Relaxed point defects in AcAsSe4Sr4 (I4/mmm)

Each is one defect in a periodic cell, named by the atoms that it adds and removes. Nearby atoms may have rearranged, and its site needn't be the most stable one. Unless it was free, the lattice is the bulk crystal's, which may come from another functional.

One Se vacancy (Ac9As9Se35Sr36, net moment 0.2 μB), relaxed in r2SCAN+rVV10:
89
Lattice="13.344 0 0 0 13.344 0 -20.016 -20.016 15.6975" pbc="T T T"
Ac 0 0 0.001
Ac 4.447 0 0.001
Ac 8.897 0 0.001
As 2.224 2.224 0.001
As 6.672 2.224 0
As 11.12 2.224 0.001
Ac 0 4.447 0.001
Ac 4.446 4.446 0.002
Ac 8.898 4.446 0.002
As 2.224 6.672 0
As 11.12 6.672 0
Ac 0 8.897 0.001
Ac 4.446 8.898 0.002
Ac 8.898 8.898 0.002
As 2.224 11.12 0.001
As 6.672 11.12 0
As 11.12 11.12 0.001
Sr -2.225 -2.225 3.158
Sr 2.225 -2.225 3.158
Sr 6.672 -2.224 3.157
Se 0 0 3.197
Se 4.447 0 3.189
Se 8.897 0 3.189
Sr -2.225 2.225 3.158
Sr 2.225 2.225 3.158
Sr 6.672 2.224 3.157
Se 0 4.447 3.189
Se 4.448 4.448 3.187
Se 8.896 4.448 3.187
Sr -2.224 6.672 3.157
Sr 2.224 6.672 3.157
Sr 6.672 6.672 3.155
Se 0 8.897 3.189
Se 4.448 8.896 3.187
Se 8.896 8.896 3.187
Se -6.672 -6.672 6.288
Se -2.224 -6.672 6.29
Se 2.224 -6.672 6.29
Sr -4.45 -4.45 6.294
Sr 0 -4.45 6.295
Sr 4.45 -4.45 6.294
Se -6.672 -2.224 6.29
Se -2.22 -2.22 6.296
Se 2.22 -2.22 6.296
Sr -4.45 0 6.295
Sr 0 0 6.295
Sr 4.45 0 6.295
Se -6.672 2.224 6.29
Se -2.22 2.22 6.296
Se 2.22 2.22 6.296
Sr -4.45 4.45 6.294
Sr 0 4.45 6.295
Sr 4.45 4.45 6.294
Sr -11.104 -11.104 9.403
Sr -6.672 -11.121 9.403
Sr -2.24 -11.104 9.403
Se -8.897 -8.897 9.411
Se -4.447 -8.897 9.411
Se 0 -8.903 9.411
Sr -11.121 -6.672 9.403
Sr -6.672 -6.672 9.402
Sr -2.223 -6.672 9.403
Se -8.897 -4.447 9.411
Se -4.447 -4.447 9.411
Se 0 -4.441 9.411
Sr -11.104 -2.24 9.403
Sr -6.672 -2.223 9.403
Sr -2.24 -2.24 9.403
Se -8.903 0 9.411
Se -4.441 0 9.411
Se -15.564 -15.564 12.504
Se -11.124 -15.564 12.504
Se -6.672 -15.568 12.51
Sr -13.344 -13.344 12.549
Sr -8.895 -13.344 12.543
Sr -4.449 -13.344 12.543
Se -15.564 -11.124 12.504
Se -11.124 -11.124 12.504
Se -6.672 -11.12 12.51
Sr -13.344 -8.895 12.543
Sr -8.895 -8.895 12.544
Sr -4.449 -8.895 12.544
Se -15.568 -6.672 12.51
Se -11.12 -6.672 12.51
Se -6.672 -6.672 12.511
Sr -13.344 -4.449 12.543
Sr -8.895 -4.449 12.544
Sr -4.449 -4.449 12.544
As -13.344 -13.344 15.685
